Relaxed structures: I41/amd YSi2(001) on C2/m TaAs2(20-1)

8 cells of YSi2(001) on 5 of TaAs2(20-1), with [2-10] along [132]; the film is strained by −3.7% and −3.8% in the plane and +4.9% along its normal. The learned potential PET-MAD placed the film on the substrate, for up to three pairs of terminations. DFT then relaxed up to 6 Å on each side of the interface, with the rest of the substrate held and the rest of the film rigid, and the same atoms of each slab alone.

The interface (60 As, 64 Si, 30 Ta and 32 Y atoms), relaxed in r2SCAN+rVV10:
186
Lattice="-5.1092 -6.8015 0 11.9214 -6.8015 0 0 0 40.96" pbc="T T F"
As -3.405 -7.466 6.819
As 0.001 -7.466 6.819
As 3.407 -7.466 6.819
As 6.813 -7.466 6.819
As 10.219 -7.466 6.819
As 3.407 -11.226 7.023
As 6.813 -11.226 7.023
As -1.702 -4.424 7.023
As 1.704 -4.424 7.023
As 5.11 -4.424 7.023
Ta 1.7 -9.343 7.705
Ta 5.106 -9.343 7.705
Ta 8.513 -9.343 7.705
Ta -0.003 -2.541 7.705
Ta 3.403 -2.541 7.705
Ta 6.812 -13.333 8.737
Ta -1.703 -6.531 8.737
Ta 1.703 -6.531 8.737
Ta 5.109 -6.531 8.737
Ta 8.515 -6.531 8.737
As 5.107 -11.394 9.341
As -3.408 -4.592 9.341
As -0.002 -4.592 9.341
As 3.404 -4.592 9.341
As 6.81 -4.592 9.341
As 0.001 -8.493 9.602
As 3.407 -8.493 9.602
As 6.813 -8.493 9.602
As 10.219 -8.493 9.602
As 1.704 -1.692 9.602
As 6.812 -13.6 11.463
As -1.703 -6.798 11.463
As 1.703 -6.798 11.463
As 5.109 -6.798 11.463
As 8.515 -6.798 11.463
As 5.109 -10.709 11.683
As 8.515 -10.709 11.683
As 0 -3.907 11.683
As 3.406 -3.907 11.683
As 6.812 -3.907 11.683
Ta 0 -8.758 12.284
Ta 3.406 -8.758 12.284
Ta 6.812 -8.758 12.284
Ta 10.218 -8.758 12.284
Ta 1.703 -1.956 12.284
Ta -3.406 -5.959 13.386
Ta 0 -5.959 13.386
Ta 3.406 -5.959 13.386
Ta 6.812 -5.959 13.386
Ta 10.218 -5.959 13.386
As 3.406 -10.809 13.986
As 6.812 -10.809 13.986
As -1.703 -4.008 13.986
As 1.703 -4.008 13.986
As 5.109 -4.008 13.986
As -1.709 -7.898 14.222
As 1.699 -7.906 14.223
As 5.104 -7.919 14.196
As 8.514 -7.913 14.2
As 0.002 -1.103 14.202
As 3.416 -6.251 16.089
As 6.793 -6.252 16.085
As -3.416 -6.204 16.118
As -0.013 -6.243 16.091
As 10.207 -6.223 16.113
As 3.386 -10.16 16.331
As 6.767 -10.163 16.349
As -1.724 -3.32 16.315
As 1.706 -3.312 16.319
As 5.098 -3.328 16.375
Ta 5.08 -8.211 16.885
Ta 8.474 -8.197 16.881
Ta 0.015 -1.353 16.894
Ta -1.714 -8.154 16.955
Ta 1.719 -8.194 16.96
Ta 8.473 -5.455 18.02
Ta 1.742 -5.381 17.957
Ta 5.138 -5.399 18.007
Ta -1.744 -5.3 18.045
Ta 6.764 -12.174 18.107
As 0.074 -3.419 18.6
As 5.032 -10.234 18.696
As 8.413 -10.212 18.727
As 1.796 -10.262 18.769
As 10.198 -7.411 18.832
As -0.001 -7.207 18.779
As 3.418 -3.473 18.795
As 6.73 -7.365 18.876
As -3.425 -7.287 18.863
As 3.47 -7.27 18.883
Si 5.23 -3.954 20.313
Si 8.481 -6.782 20.453
Si 1.927 -4.861 20.514
Si -2.023 -4.066 20.531
Si 4.235 -9.032 20.71
Si 5.895 -12.482 20.768
Si 0.794 -2.638 20.813
Si -0.77 -7.38 21.027
Y 6.971 -9.815 21.309
Y 5.194 -6.469 21.648
Y -3.364 -6.646 21.715
Y 1.709 -8.359 22.015
Y 10.326 -8.256 22.047
Y 3.524 -11.485 22.172
Y 3.419 -3.077 22.291
Y -0.032 -4.894 22.52
Si 2.656 -5.765 22.739
Si 7.707 -7.346 22.877
Si -2.677 -3.973 22.928
Si 6.079 -12.39 23.14
Si 4.391 -8.966 23.095
Si 6.05 -4.024 23.265
Si 0.841 -2.269 23.285
Si -0.762 -7.418 23.409
Si 6.113 -8.221 24.446
Si 9.4 -6.562 24.375
Si 4.255 -4.998 24.402
Si 7.738 -11.58 24.509
Si 2.69 -9.868 24.511
Si 1.12 -6.571 24.515
Si -0.975 -3.146 24.53
Si -2.553 -8.196 24.599
Y 5.173 -10.796 25.792
Y 0.074 -9.14 25.784
Y -1.633 -5.696 25.824
Y 6.901 -5.695 25.761
Y 1.763 -4.01 25.778
Y 0.038 -0.588 25.773
Y 8.561 -9.077 25.859
Y 3.495 -7.404 25.884
Si 7.731 -11.653 26.991
Si 2.621 -9.952 26.991
Si -2.488 -8.252 26.991
Si 6.027 -8.252 26.991
Si 0.918 -6.552 26.991
Si 9.434 -6.552 26.991
Si 4.324 -4.851 26.991
Si -0.785 -3.151 26.991
Si 3.479 -11.649 28.351
Si 6.885 -9.948 28.351
Si 1.776 -8.248 28.351
Si 10.291 -8.248 28.351
Si -3.333 -6.548 28.351
Si 5.182 -6.548 28.351
Si 0.073 -4.847 28.351
Si 3.479 -3.147 28.351
Y 6.033 -12.498 29.516
Y 4.33 -9.097 29.516
Y -0.779 -7.397 29.516
Y 7.736 -7.397 29.516
Y 2.627 -5.697 29.516
Y -2.482 -3.996 29.516
Y 6.033 -3.996 29.516
Y 0.924 -2.296 29.516
Si 3.478 -11.649 30.725
Si 6.884 -9.949 30.725
Si 1.775 -8.248 30.725
Si 10.29 -8.248 30.725
Si -3.334 -6.548 30.725
Si 5.181 -6.548 30.725
Si 0.072 -4.848 30.725
Si 3.478 -3.147 30.725
Si 5.178 -10.797 32.055
Si 0.069 -9.097 32.055
Si 8.584 -9.097 32.055
Si 3.475 -7.396 32.055
Si -1.634 -5.696 32.055
Si 6.881 -5.696 32.055
Si 1.772 -3.996 32.055
Si 0.069 -0.595 32.055
Y 7.734 -11.652 33.224
Y 2.624 -9.951 33.224
Y -2.485 -8.251 33.224
Y 6.03 -8.251 33.224
Y 0.921 -6.55 33.224
Y 9.437 -6.55 33.224
Y 4.327 -4.85 33.224
Y -0.782 -3.15 33.224
Si 5.176 -10.803 34.372
Si 0.067 -9.103 34.372
Si 8.582 -9.103 34.372
Si 3.473 -7.403 34.372
Si -1.636 -5.702 34.372
Si 6.879 -5.702 34.372
Si 1.77 -4.002 34.372
Si 0.067 -0.601 34.372

The strained slab of I41/amd YSi2(001) alone (64 Si and 32 Y atoms), relaxed in r2SCAN+rVV10:
96
Lattice="-5.1092 -6.8015 0 11.9214 -6.8015 0 0 0 26.88" pbc="T T F"
Si 5.995 -12.416 6.635
Si 4.292 -9.016 6.635
Si -0.817 -7.316 6.635
Si 7.698 -7.315 6.635
Si 2.59 -5.615 6.636
Si -2.52 -3.915 6.635
Si 5.995 -3.915 6.636
Si 0.886 -2.215 6.635
Y 3.441 -11.566 7.791
Y 6.847 -9.866 7.79
Y 1.738 -8.165 7.791
Y 10.253 -8.165 7.79
Y -3.371 -6.465 7.79
Y 5.144 -6.465 7.791
Y 0.035 -4.765 7.79
Y 3.441 -3.064 7.791
Si 5.996 -12.416 8.961
Si 4.293 -9.016 8.961
Si -0.817 -7.315 8.961
Si 7.699 -7.315 8.961
Si 2.589 -5.615 8.961
Si -2.52 -3.914 8.961
Si 5.996 -3.914 8.961
Si 0.886 -2.214 8.961
Si 7.699 -11.566 10.294
Si 2.59 -9.866 10.295
Si -2.52 -8.165 10.295
Si 5.996 -8.166 10.295
Si 0.887 -6.465 10.295
Si 9.402 -6.465 10.295
Si 4.293 -4.765 10.295
Si -0.816 -3.064 10.295
Y 5.145 -10.716 11.514
Y 0.036 -9.015 11.514
Y 8.551 -9.015 11.514
Y 3.442 -7.315 11.514
Y -1.667 -5.615 11.514
Y 6.848 -5.615 11.514
Y 1.739 -3.914 11.514
Y 0.036 -0.514 11.514
Si 7.699 -11.566 12.758
Si 2.59 -9.866 12.758
Si -2.519 -8.165 12.758
Si 5.996 -8.165 12.758
Si 0.887 -6.465 12.758
Si 9.402 -6.465 12.758
Si 4.293 -4.765 12.758
Si -0.816 -3.064 12.758
Si 3.447 -11.562 14.119
Si 6.853 -9.862 14.119
Si 1.744 -8.161 14.119
Si 10.259 -8.161 14.119
Si -3.365 -6.461 14.119
Si 5.15 -6.461 14.119
Si 0.041 -4.761 14.119
Si 3.447 -3.06 14.119
Y 6.002 -12.412 15.283
Y 4.299 -9.011 15.283
Y -0.811 -7.31 15.283
Y 7.705 -7.31 15.283
Y 2.596 -5.61 15.283
Y -2.514 -3.91 15.283
Y 6.002 -3.91 15.283
Y 0.893 -2.209 15.283
Si 3.446 -11.562 16.492
Si 6.852 -9.862 16.492
Si 1.743 -8.162 16.492
Si 10.258 -8.162 16.492
Si -3.366 -6.461 16.492
Si 5.149 -6.461 16.492
Si 0.04 -4.761 16.492
Si 3.446 -3.061 16.492
Si 5.147 -10.711 17.822
Si 0.038 -9.01 17.822
Si 8.553 -9.01 17.822
Si 3.444 -7.31 17.822
Si -1.665 -5.609 17.822
Si 6.85 -5.609 17.822
Si 1.741 -3.909 17.822
Si 0.038 -0.508 17.822
Y 7.702 -11.565 18.991
Y 2.593 -9.864 18.991
Y -2.516 -8.164 18.991
Y 5.999 -8.164 18.991
Y 0.89 -6.464 18.991
Y 9.405 -6.464 18.991
Y 4.296 -4.763 18.991
Y -0.813 -3.063 18.991
Si 5.144 -10.717 20.14
Si 0.035 -9.016 20.14
Si 8.55 -9.016 20.14
Si 3.441 -7.316 20.14
Si -1.668 -5.616 20.14
Si 6.847 -5.616 20.14
Si 1.738 -3.915 20.14
Si 0.035 -0.515 20.14
